Relaxed structures: Ba2InReO6

In Ba2InReO6, one In atom in 4 was replaced by Zn, Pd or Tl. All runs used one cell of 40 atoms, in which the atoms and the lattice relaxed.

Ba2InReO6 (Fm-3m), spin-polarized, relaxed in r2SCAN:
{"group": "Fm-3m", "cell": {"a": 8.245}, "sites": [["Ba", "8c", 0.25, 0.25, 0.25], ["In", "4a", 0, 0, 0], ["O", "24e", 0, 0, 0.2609], ["Re", "4b", 0, 0, 0.5]]}

Ba2InReO6 (Fm-3m), spin-polarized, relaxed in r2SCAN+D3(BJ):
{"group": "Fm-3m", "cell": {"a": 8.223}, "sites": [["Ba", "8c", 0.25, 0.25, 0.25], ["In", "4a", 0, 0, 0], ["O", "24e", 0, 0, 0.2607], ["Re", "4b", 0, 0, 0.5]]}

Zn substituting for In in Ba2InReO6 (Fm-3m), 1 in 4, spin-polarized, relaxed in r2SCAN:
{"group": "Pm-3m", "cell": {"a": 8.214}, "sites": [["Ba", "8g", 0.2471, 0.2471, 0.2471], ["In", "3c", 0, 0.5, 0.5], ["O", "6e", 0, 0, 0.2633], ["O", "6f", 0.2622, 0.5, 0.5], ["O", "12h", 0, 0.2397, 0.5], ["Re", "1b", 0.5, 0.5, 0.5], ["Re", "3d", 0, 0, 0.5], ["Zn", "1a", 0, 0, 0]]}

Zn substituting for In in Ba2InReO6 (Fm-3m), 1 in 4, spin-polarized, relaxed in PBEsol:
{"group": "Pm-3m", "cell": {"a": 8.169}, "sites": [["Ba", "8g", 0.246, 0.246, 0.246], ["In", "3c", 0, 0.5, 0.5], ["O", "6e", 0, 0, 0.2616], ["O", "6f", 0.262, 0.5, 0.5], ["O", "12h", 0, 0.2392, 0.5], ["Re", "1b", 0.5, 0.5, 0.5], ["Re", "3d", 0, 0, 0.5], ["Zn", "1a", 0, 0, 0]]}

Zn substituting for In in Ba2InReO6 (Fm-3m), 1 in 4, spin-polarized, relaxed in r2SCAN+D3(BJ):
{"group": "Pm-3m", "cell": {"a": 8.191}, "sites": [["Ba", "8g", 0.247, 0.247, 0.247], ["In", "3c", 0, 0.5, 0.5], ["O", "6e", 0, 0, 0.2628], ["O", "6f", 0.262, 0.5, 0.5], ["O", "12h", 0, 0.2398, 0.5], ["Re", "1b", 0.5, 0.5, 0.5], ["Re", "3d", 0, 0, 0.5], ["Zn", "1a", 0, 0, 0]]}

Pd substituting for In in Ba2InReO6 (Fm-3m), 1 in 4, spin-polarized, relaxed in r2SCAN:
40
Lattice="-0.0135 0.0135 8.283 8.2779 0.0128 -0.0135 0.0128 8.2779 0.0135" pbc="T T T"
In 4.125 4.163 0.008
O 0.118 2.316 0.132
O 0.057 5.976 0.075
O 2.312 8.231 0.075
O 5.972 8.17 0.132
O 4.123 0.047 1.993
O 8.241 4.164 1.993
Ba 2.063 2.068 2.075
Ba 6.194 2.094 2.074
Ba 6.22 6.224 2.075
Ba 2.037 6.251 2.051
O 4.147 4.141 2.156
O 0.054 8.234 2.327
O 1.979 0.049 4.131
In 4.112 0.014 4.125
Re 8.252 0.035 4.131
Re 4.13 4.158 4.145
In 8.273 4.176 4.125
O 8.239 6.308 4.131
O 6.292 0.038 4.17
O 8.249 1.996 4.17
O 4.144 2.172 4.157
O 2.147 4.141 4.164
O 6.116 4.144 4.157
O 4.147 6.141 4.164
O 0.124 8.164 5.987
O 4.145 4.142 6.136
Ba 2.063 2.095 6.21
Ba 6.15 2.137 6.169
Ba 2.064 6.223 6.236
Ba 6.193 6.225 6.21
O 4.148 0.04 6.307
O 8.248 4.14 6.307
Pd 8.043 0.245 8.052
Re 4.116 0.036 8.269
O 4.151 1.996 8.267
O 6.292 4.137 8.267
O 1.978 4.168 8.254
Re 8.252 4.171 8.269
O 4.12 6.31 8.254

Pd substituting for In in Ba2InReO6 (Fm-3m), 1 in 4, spin-polarized, relaxed in PBEsol:
40
Lattice="-0.0139 0.0139 8.2322 8.23 0.014 -0.0139 0.014 8.23 0.0139" pbc="T T T"
In 4.105 4.136 0.012
O 0.129 2.284 0.133
O 0.053 5.964 0.079
O 5.957 8.112 0.133
O 2.277 8.188 0.079
O 4.101 0.041 1.98
O 8.2 4.141 1.98
Ba 2.01 6.231 2.025
Ba 2.044 2.042 2.056
Ba 6.168 2.073 2.057
Ba 6.199 6.197 2.056
O 4.118 4.123 2.154
O 0.044 8.197 2.289
Re 8.209 0.032 4.105
O 1.967 0.051 4.09
O 4.123 2.162 4.128
In 0 4.136 4.117
O 2.142 4.114 4.149
Re 4.107 4.134 4.12
O 6.08 4.118 4.128
O 4.127 6.099 4.149
O 8.191 6.274 4.09
In 4.105 8.241 4.117
O 6.255 0.038 4.155
O 8.203 1.986 4.155
O 0.139 8.102 5.968
Ba 6.11 2.131 6.125
O 4.13 4.111 6.093
Ba 2.045 2.075 6.18
Ba 2.049 6.193 6.21
Ba 6.166 6.196 6.18
O 4.119 0.047 6.268
O 8.194 4.122 6.268
Pd 7.97 0.271 7.974
Re 4.091 0.032 8.222
O 4.13 1.987 8.226
O 6.255 4.111 8.226
O 1.967 4.153 8.194
Re 8.209 4.15 8.222
O 4.088 6.274 8.194

Pd substituting for In in Ba2InReO6 (Fm-3m), 1 in 4, spin-polarized, relaxed in r2SCAN+D3(BJ):
40
Lattice="-0.0159 0.0159 8.3004 8.2372 0.0066 -0.016 0.0066 8.2372 0.016" pbc="T T T"
In 4.104 4.137 0.007
O 0.078 2.296 0.148
O 0.037 5.958 0.105
O 2.283 8.204 0.105
O 5.945 8.163 0.148
O 4.108 0.028 2.005
O 8.212 4.133 2.005
Ba 2.025 6.215 2.049
Ba 2.052 2.057 2.062
Ba 6.162 2.079 2.057
O 4.113 4.128 2.136
Ba 6.184 6.189 2.062
O 0.031 8.21 2.338
O 1.976 0.045 4.129
In 4.095 0.013 4.128
Re 8.213 0.028 4.136
In 8.228 4.146 4.128
O 8.196 6.265 4.129
O 6.252 0.033 4.192
O 8.208 1.989 4.192
O 4.118 2.179 4.163
O 2.153 4.122 4.181
Re 4.106 4.135 4.153
O 6.062 4.123 4.163
O 4.118 6.088 4.181
O 0.126 8.115 5.994
Ba 2.054 2.085 6.235
Ba 6.118 2.123 6.203
O 4.128 4.113 6.171
Ba 6.156 6.187 6.235
O 4.114 0.038 6.311
O 8.203 4.126 6.311
Ba 2.057 6.184 6.252
Pd 8.035 0.206 8.037
Re 4.092 0.032 8.279
O 4.118 1.989 8.284
O 1.957 4.145 8.253
O 6.252 4.123 8.284
Re 8.209 4.149 8.279
O 4.096 6.284 8.253

Tl substituting for In in Ba2InReO6 (Fm-3m), 1 in 4, spin-polarized, relaxed in r2SCAN:
{"group": "R3", "cell": {"a": 11.883, "c": 14.345}, "sites": [["Ba", "3a", 0, 0, 0.2503], ["Ba", "3a", 0, 0, 0.737], ["Ba", "9b", 0.0143, 0.5075, 0.2465], ["Ba", "9b", 0.1704, 0.8273, 0.0846], ["In", "9b", 0.0025, 0.5013, 0.997], ["O", "9b", 0.0058, 0.2353, 0.7606], ["O", "9b", 0.0073, 0.7755, 0.2351], ["O", "9b", 0.0149, 0.7481, 0.7482], ["O", "9b", 0.0709, 0.3915, 0.9161], ["O", "9b", 0.0725, 0.8566, 0.9189], ["O", "9b", 0.0773, 0.1647, 0.4197], ["O", "9b", 0.1608, 0.0847, 0.5825], ["O", "9b", 0.1829, 0.0719, 0.0978], ["Re", "3a", 0, 0, 0.4987], ["Re", "9b", 0.1668, 0.3347, 0.831], ["Tl", "3a", 0, 0, 0.9834]]}

Tl substituting for In in Ba2InReO6 (Fm-3m), 1 in 4, spin-polarized, relaxed in PBEsol:
{"group": "R3", "cell": {"a": 11.812, "c": 14.221}, "sites": [["Ba", "3a", 0, 0, 0.2475], ["Ba", "3a", 0, 0, 0.7377], ["Ba", "9b", 0.0128, 0.5056, 0.2475], ["Ba", "9b", 0.1698, 0.8285, 0.0843], ["In", "9b", 0.0025, 0.5014, 0.9975], ["O", "9b", 0.0053, 0.2315, 0.7607], ["O", "9b", 0.0079, 0.7795, 0.2338], ["O", "9b", 0.0149, 0.7448, 0.7473], ["O", "9b", 0.068, 0.3886, 0.917], ["O", "9b", 0.0693, 0.8534, 0.9206], ["O", "9b", 0.0743, 0.1625, 0.4208], ["O", "9b", 0.1588, 0.0861, 0.5817], ["O", "9b", 0.1812, 0.0656, 0.0966], ["Re", "3a", 0, 0, 0.4987], ["Re", "9b", 0.1676, 0.3353, 0.8312], ["Tl", "3a", 0, 0, 0.9822]]}

Tl substituting for In in Ba2InReO6 (Fm-3m), 1 in 4, spin-polarized, relaxed in r2SCAN+D3(BJ):
{"group": "R3", "cell": {"a": 11.846, "c": 14.298}, "sites": [["Ba", "3a", 0, 0, 0.2504], ["Ba", "3a", 0, 0, 0.7373], ["Ba", "9b", 0.014, 0.5072, 0.2466], ["Ba", "9b", 0.1705, 0.8277, 0.0848], ["In", "9b", 0.0024, 0.5013, 0.9973], ["O", "9b", 0.0056, 0.2354, 0.7605], ["O", "9b", 0.0074, 0.7757, 0.2352], ["O", "9b", 0.0145, 0.7479, 0.7482], ["O", "9b", 0.071, 0.3921, 0.9159], ["O", "9b", 0.0725, 0.8566, 0.9191], ["O", "9b", 0.0773, 0.1647, 0.4197], ["O", "9b", 0.1609, 0.0849, 0.5826], ["O", "9b", 0.1823, 0.072, 0.0972], ["Re", "3a", 0, 0, 0.4988], ["Re", "9b", 0.167, 0.3351, 0.831], ["Tl", "3a", 0, 0, 0.9827]]}
